Relaxed surfaces of RaMg2Pt (Cmcm)

Miller indices refer to the conventional cell with roughly a = 4.5 Å, b = 11.9 Å, c = 8.1 Å. A slab's termination, or an adsorbate's site, needn't be the most stable one. Unless it was free, the lattice is the bulk crystal's, which may come from another functional.

A (010) slab (8 Mg, 4 Pt and 4 Ra atoms), relaxed in r2SCAN:
16
Lattice="4.444 0 0 0 8.2207 0 0 0 27.1466" pbc="T T F"
Ra 0 6.166 8.019
Mg 2.222 0.608 9.691
Mg 2.222 3.502 9.691
Pt 0 2.055 10.405
Pt 2.222 6.166 10.441
Mg 0 4.654 11.264
Mg 0 7.677 11.264
Ra 2.222 2.055 13.057
Ra 2.222 6.166 14.09
Mg 0 0.544 15.882
Mg 0 3.566 15.882
Pt 2.222 2.055 16.706
Pt 0 6.166 16.742
Mg 2.222 4.718 17.456
Mg 2.222 7.613 17.456
Ra 0 2.055 19.128

A (010) slab with H added as an adsorbate (1 H, 16 Mg, 8 Pt and 8 Ra atoms), relaxed in r2SCAN with the first 16 atoms held:
33
Lattice="-8.888 0 0 -4.444 -8.2207 0 0 0 27.1466" pbc="T T F"
Ra -8.888 -2.055 6.769
Ra -4.444 -2.055 6.769
Mg -11.11 -7.613 8.441
Mg -6.666 -7.613 8.441
Mg -11.11 -4.718 8.441
Mg -6.666 -4.718 8.441
Pt -8.888 -6.166 9.155
Pt -4.444 -6.166 9.155
Pt -6.666 -2.055 9.191
Pt -2.222 -2.055 9.191
Mg -8.888 -3.566 10.014
Mg -4.444 -3.566 10.014
Mg -8.888 -0.544 10.014
Mg -4.444 -0.544 10.014
Ra -11.11 -6.166 11.807
Ra -6.666 -6.166 11.807
Ra -6.666 -2.067 12.801
Ra -2.222 -2.027 12.888
Mg -8.867 -7.715 14.604
Mg -4.464 -7.715 14.603
Mg -8.911 -4.687 14.615
Mg -4.42 -4.687 14.615
Pt -6.665 -6.166 15.241
Pt -11.109 -6.206 15.408
Pt -8.9 -2.08 15.511
Pt -4.43 -2.08 15.511
Mg -2.221 -3.556 16.211
Mg -6.665 -3.537 16.158
Mg -6.665 -0.633 16.177
Mg -2.221 -0.616 16.418
Ra -8.787 -6.299 17.867
Ra -4.544 -6.299 17.867
H -6.665 -8.007 18.178

A (010) slab with H added as an adsorbate (1 H, 16 Mg, 8 Pt and 8 Ra atoms), relaxed in r2SCAN with the first 16 atoms held:
33
Lattice="-8.888 0 0 -4.444 -8.2207 0 0 0 27.1466" pbc="T T F"
Ra -8.888 -2.055 6.769
Ra -4.444 -2.055 6.769
Mg -11.11 -7.613 8.441
Mg -6.666 -7.613 8.441
Mg -11.11 -4.718 8.441
Mg -6.666 -4.718 8.441
Pt -8.888 -6.166 9.155
Pt -4.444 -6.166 9.155
Pt -6.666 -2.055 9.191
Pt -2.222 -2.055 9.191
Mg -8.888 -3.566 10.014
Mg -4.444 -3.566 10.014
Mg -8.888 -0.544 10.014
Mg -4.444 -0.544 10.014
Ra -11.11 -6.166 11.807
Ra -6.666 -6.166 11.807
Ra -6.677 -2.047 12.802
Ra -2.214 -2.047 12.8
Mg -8.89 -7.671 14.612
Mg -4.441 -7.594 14.611
Mg -8.892 -4.649 14.605
Mg -4.445 -4.541 14.627
Pt -11.118 -6.121 15.413
Pt -6.661 -6.123 15.413
Pt -8.888 -2.015 15.443
Pt -4.45 -1.952 15.76
Mg -6.706 -3.464 16.179
Mg -2.192 -3.458 16.176
Mg -6.715 -0.558 16.215
Mg -2.174 -0.559 16.202
H -4.528 -0.883 17.066
Ra -8.89 -6.23 17.848
Ra -4.451 -6.03 17.856

A (010) slab with CO added as an adsorbate (1 C, 16 Mg, 1 O, 8 Pt and 8 Ra atoms), relaxed in r2SCAN with the first 16 atoms held:
34
Lattice="-8.888 0 0 -4.444 -8.2207 0 0 0 27.1466" pbc="T T F"
Ra -8.888 -2.055 6.769
Ra -4.444 -2.055 6.769
Mg -11.11 -7.613 8.441
Mg -6.666 -7.613 8.441
Mg -11.11 -4.718 8.441
Mg -6.666 -4.718 8.441
Pt -8.888 -6.166 9.155
Pt -4.444 -6.166 9.155
Pt -6.666 -2.055 9.191
Pt -2.222 -2.055 9.191
Mg -8.888 -3.566 10.014
Mg -4.444 -3.566 10.014
Mg -8.888 -0.544 10.014
Mg -4.444 -0.544 10.014
Ra -11.11 -6.166 11.807
Ra -6.666 -6.166 11.807
Ra -6.672 -2.062 12.779
Ra -2.216 -2.062 12.779
Mg -4.444 -7.58 14.572
Mg -8.888 -4.738 14.612
Mg -8.888 -7.786 14.683
Mg -4.444 -4.52 14.675
Pt -8.888 -2.058 15.316
Pt -11.116 -6.161 15.415
Pt -6.66 -6.161 15.415
Mg -6.768 -3.507 16.19
Mg -2.12 -3.507 16.19
Pt -4.444 -2.013 16.225
Mg -6.795 -0.591 16.154
Mg -2.093 -0.591 16.154
Ra -4.444 -5.932 17.841
Ra -8.888 -6.424 17.892
C -4.444 -1.51 18.024
O -4.444 -1.006 19.099

A (010) slab (16 Mg, 8 Pt and 8 Ra atoms), relaxed in r2SCAN with the first 16 atoms held:
32
Lattice="-8.888 0 0 -4.444 -8.2207 0 0 0 27.1466" pbc="T T F"
Ra -8.888 -2.055 6.769
Ra -4.444 -2.055 6.769
Mg -11.11 -7.613 8.441
Mg -6.666 -7.613 8.441
Mg -11.11 -4.718 8.441
Mg -6.666 -4.718 8.441
Pt -8.888 -6.166 9.155
Pt -4.444 -6.166 9.155
Pt -6.666 -2.055 9.191
Pt -2.222 -2.055 9.191
Mg -8.888 -3.566 10.014
Mg -4.444 -3.566 10.014
Mg -8.888 -0.544 10.014
Mg -4.444 -0.544 10.014
Ra -11.11 -6.166 11.807
Ra -6.666 -6.166 11.807
Ra -6.665 -2.056 12.823
Ra -2.223 -2.056 12.823
Mg -8.888 -7.677 14.632
Mg -4.444 -7.665 14.629
Mg -8.888 -4.67 14.628
Mg -4.444 -4.657 14.631
Pt -11.11 -6.167 15.458
Pt -6.666 -6.167 15.458
Pt -8.888 -2.057 15.478
Pt -4.444 -2.057 15.511
Mg -6.674 -3.501 16.197
Mg -2.214 -3.501 16.197
Mg -6.674 -0.613 16.199
Mg -2.214 -0.613 16.199
Ra -8.888 -6.187 17.89
Ra -4.444 -6.144 17.89
